Relaxed structures: R-3c Al2O3(0001) on R-3m Sb2Te2Se(0001)

3 cells of Al2O3(0001) on 4 of Sb2Te2Se(0001), with [01-10] along [1-210]; the film is strained by +2.1% and +2.1% in the plane and −0.9% along its normal. The learned potential PET-MAD placed the film on the substrate, for up to three pairs of terminations. DFT then relaxed up to 6 Å on each side of the interface, with the rest of the substrate held and the rest of the film rigid, and the same atoms of each slab alone.

The interface (48 Al, 72 O, 24 Sb, 12 Se and 24 Te atoms), relaxed in r2SCAN+rVV10:
180
Lattice="8.3982 0 0 -4.1991 7.273 0 0 0 60.48" pbc="T T F"
Te -2.095 3.635 7.472
Te 2.104 3.635 7.472
Te -4.194 7.272 7.472
Te 0.005 7.272 7.472
Sb 2.103 1.214 9.195
Sb 6.302 1.214 9.195
Sb 0.004 4.85 9.195
Sb 4.203 4.85 9.195
Se 0.006 2.427 10.992
Se 4.205 2.427 10.992
Se -2.094 6.063 10.992
Se 2.105 6.063 10.992
Sb 0 0 12.785
Sb 4.199 0 12.785
Sb -2.1 3.636 12.785
Sb 2.099 3.636 12.785
Te 2.099 1.212 14.52
Te 6.299 1.212 14.52
Te 0 4.849 14.52
Te 4.199 4.849 14.52
Te 0 2.424 17.629
Te 4.199 2.424 17.629
Te -2.1 6.061 17.629
Te 2.099 6.061 17.629
Sb 0 0 19.363
Sb 4.199 0 19.363
Sb -2.099 3.636 19.363
Sb 2.099 3.636 19.363
Se 2.099 1.212 21.145
Se 6.299 1.212 21.145
Se 0 4.849 21.145
Se 4.199 4.849 21.145
Sb 0 2.424 22.926
Sb 4.199 2.424 22.926
Sb -2.1 6.061 22.926
Sb 2.099 6.061 22.926
Te 0 0 24.66
Te 4.199 0 24.66
Te -2.099 3.636 24.66
Te 2.099 3.636 24.66
Te 2.099 1.212 27.769
Te 6.299 1.212 27.769
Te 0 4.849 27.769
Te 4.199 4.849 27.769
Sb 0 2.424 29.504
Sb 4.199 2.424 29.504
Sb -2.1 6.061 29.504
Sb 2.099 6.061 29.504
Se 4.137 0.029 31.301
Se 6.299 3.578 31.314
Se 2.134 3.663 31.284
Se 4.192 7.267 31.262
Sb 2.189 1.141 33.038
Sb 6.312 1.307 33.064
Sb 4.138 4.813 33.068
Sb -0.006 4.816 33.164
Te -0.067 2.445 34.844
Te 4.186 2.418 34.811
Te 2.101 6.006 34.828
Te -2.079 6.078 34.815
Al 2.731 5.017 37.599
Al 2.746 0.137 37.748
Al -1.432 2.58 37.658
O 0.001 1.683 37.916
O 2.781 1.843 37.865
O 5.473 1.766 37.87
O 4.181 4.131 37.858
O 1.259 4.18 37.871
O -1.419 4.278 37.868
O 0.014 6.54 37.864
O -2.956 6.612 37.898
O 2.796 6.703 37.909
Al 5.551 0.154 38.737
Al 1.353 2.58 38.741
Al -2.862 4.995 38.732
Al -0.057 0.147 39.035
Al 4.145 2.583 38.994
Al -0.047 4.999 39.003
O 4.24 0.904 39.985
O 6.835 0.907 40.011
O 1.36 1.072 40.003
O 0.048 3.332 40.007
O 2.648 3.322 39.997
O 5.543 3.5 39.991
O 4.252 5.742 40.012
O -1.546 5.758 39.992
O 1.339 5.924 40.01
Al 2.745 4.998 40.849
Al 2.751 0.151 40.864
Al -1.454 2.579 40.856
Al 5.551 0.149 41.335
Al 1.347 2.575 41.335
Al -2.856 5.001 41.332
O 2.746 1.632 42.158
O -0.169 1.834 42.157
O 5.663 1.834 42.157
O -1.453 4.056 42.158
O 1.464 4.259 42.157
O 4.03 4.259 42.157
O 2.746 6.481 42.158
O -2.735 6.683 42.157
O -0.169 6.683 42.157
Al -0.052 0.151 42.975
Al 4.147 2.575 42.975
Al -0.052 4.999 42.975
Al 2.747 0.15 43.48
Al -1.452 2.575 43.48
Al 2.747 4.999 43.48
O 1.23 0.893 44.296
O 7.063 0.89 44.298
O 4.147 1.093 44.297
O 2.864 3.315 44.298
O 5.43 3.317 44.296
O -0.052 3.518 44.297
O -1.335 5.739 44.298
O 1.23 5.741 44.296
O 4.147 5.942 44.297
Al 5.547 0.15 45.115
Al 1.348 2.575 45.115
Al -2.851 4.999 45.115
Al -0.052 0.151 45.62
Al 4.147 2.575 45.62
Al -0.052 4.999 45.62
O 5.546 1.632 46.438
O 0.064 1.834 46.436
O 2.63 1.834 46.437
O 1.347 4.056 46.438
O -1.569 4.259 46.437
O 4.263 4.259 46.436
O -2.852 6.481 46.438
O 0.064 6.683 46.436
O 2.63 6.683 46.437
Al 2.747 0.151 47.254
Al -1.452 2.575 47.254
Al 2.747 4.999 47.254
Al 5.547 0.15 47.76
Al 1.348 2.575 47.76
Al -2.852 4.999 47.76
O 1.464 0.89 48.578
O 4.03 0.893 48.576
O 6.947 1.093 48.576
O -0.169 3.317 48.576
O 5.663 3.315 48.578
O 2.748 3.518 48.576
O 1.464 5.739 48.578
O 4.03 5.741 48.576
O -1.452 5.942 48.576
Al -0.052 0.15 49.405
Al 4.147 2.575 49.405
Al -0.052 4.999 49.405
Al 2.748 0.151 49.871
Al -1.451 2.575 49.871
Al 2.748 4.999 49.871
O -0.06 1.656 50.739
O 2.848 1.816 50.739
O 5.454 1.829 50.738
O 4.14 4.08 50.739
O -1.351 4.24 50.739
O 1.255 4.254 50.738
O -0.06 6.505 50.739
O -2.944 6.678 50.738
O 2.848 6.665 50.739
Al 5.547 0.151 51.733
Al 1.348 2.576 51.733
Al -2.851 5 51.733
Al -0.052 0.151 52.009
Al 4.147 2.576 52.009
Al -0.052 5 52.009
O 6.905 0.878 52.855
O 1.297 1.036 52.855
O 4.238 0.965 52.855
O 2.706 3.302 52.855
O 0.039 3.389 52.855
O 5.496 3.46 52.855
O -1.493 5.727 52.855
O 4.238 5.814 52.855
O 1.297 5.884 52.855
Al 2.747 0.152 53.004
Al -1.452 2.576 53.004
Al 2.747 5 53.004

The strained slab of R-3c Al2O3(0001) alone (48 Al and 72 O atoms), relaxed in r2SCAN+rVV10:
120
Lattice="8.3982 0 0 -4.1991 7.273 0 0 0 28.8" pbc="T T F"
Al 2.739 0.139 6.819
Al -1.46 2.563 6.819
Al 2.739 4.988 6.819
O -0.009 1.678 6.909
O 5.445 1.748 6.909
O 2.779 1.839 6.909
O 4.191 4.102 6.909
O 1.247 4.173 6.909
O -1.42 4.263 6.909
O -0.008 6.527 6.909
O -2.953 6.597 6.909
O 2.779 6.687 6.909
Al 5.538 0.139 7.748
Al 1.339 2.563 7.748
Al -2.86 4.987 7.748
Al -0.061 0.139 8.023
Al 4.138 2.563 8.023
Al -0.061 4.987 8.023
O 4.231 0.883 9.027
O 6.837 0.898 9.027
O 1.348 1.059 9.027
O 0.032 3.308 9.027
O 2.637 3.323 9.027
O 5.547 3.483 9.027
O -1.562 5.747 9.027
O 4.231 5.732 9.027
O 1.348 5.907 9.027
Al 2.739 0.139 9.9
Al -1.461 2.563 9.9
Al 2.739 4.987 9.9
Al 5.538 0.139 10.356
Al 1.339 2.563 10.356
Al -2.86 4.987 10.356
O 2.738 1.62 11.192
O -0.177 1.822 11.19
O 5.655 1.822 11.19
O -1.461 4.044 11.192
O 1.456 4.247 11.19
O 4.022 4.247 11.19
O 2.738 6.468 11.192
O -2.744 6.671 11.19
O -0.178 6.671 11.19
Al -0.061 0.139 12.008
Al 4.139 2.563 12.008
Al -0.061 4.987 12.008
Al 2.739 0.138 12.514
Al -1.46 2.562 12.514
Al 2.739 4.987 12.514
O 1.222 0.88 13.33
O 7.055 0.878 13.332
O 4.139 1.081 13.33
O 2.856 3.303 13.332
O 5.421 3.305 13.33
O -0.06 3.506 13.33
O -1.343 5.727 13.332
O 1.222 5.729 13.33
O 4.139 5.93 13.33
Al 5.538 0.138 14.148
Al 1.339 2.563 14.148
Al -2.86 4.987 14.148
Al -0.06 0.139 14.653
Al 4.139 2.563 14.653
Al -0.06 4.987 14.653
O 5.537 1.62 15.471
O 0.056 1.822 15.47
O 2.622 1.822 15.47
O 1.338 4.044 15.471
O -1.577 4.247 15.47
O 4.255 4.247 15.47
O -2.861 6.468 15.471
O 0.056 6.671 15.47
O 2.622 6.671 15.47
Al 2.739 0.139 16.287
Al -1.46 2.563 16.287
Al 2.739 4.987 16.287
Al 5.538 0.138 16.793
Al 1.339 2.562 16.793
Al -2.86 4.987 16.793
O 1.456 0.878 17.611
O 4.021 0.88 17.609
O 6.938 1.081 17.609
O -0.178 3.305 17.609
O 5.655 3.303 17.611
O 2.739 3.506 17.609
O 1.456 5.727 17.611
O 4.021 5.729 17.609
O -1.46 5.93 17.609
Al -0.06 0.138 18.438
Al 4.139 2.563 18.438
Al -0.061 4.987 18.438
Al 2.74 0.139 18.904
Al -1.46 2.563 18.904
Al 2.74 4.987 18.904
O -0.068 1.644 19.772
O 2.84 1.804 19.772
O 5.446 1.817 19.771
O 4.131 4.068 19.772
O -1.359 4.228 19.772
O 1.247 4.242 19.771
O -0.068 6.493 19.772
O -2.952 6.666 19.771
O 2.84 6.652 19.772
Al 5.538 0.139 20.767
Al 1.34 2.563 20.767
Al -2.86 4.988 20.767
Al -0.06 0.139 21.043
Al 4.139 2.563 21.043
Al -0.06 4.988 21.043
O 6.897 0.866 21.889
O 1.289 1.024 21.888
O 4.23 0.953 21.888
O 2.698 3.29 21.889
O 0.031 3.377 21.888
O 5.488 3.448 21.888
O -1.501 5.715 21.889
O 4.23 5.801 21.888
O 1.289 5.872 21.888
Al 2.738 0.14 22.037
Al -1.461 2.564 22.037
Al 2.738 4.988 22.037
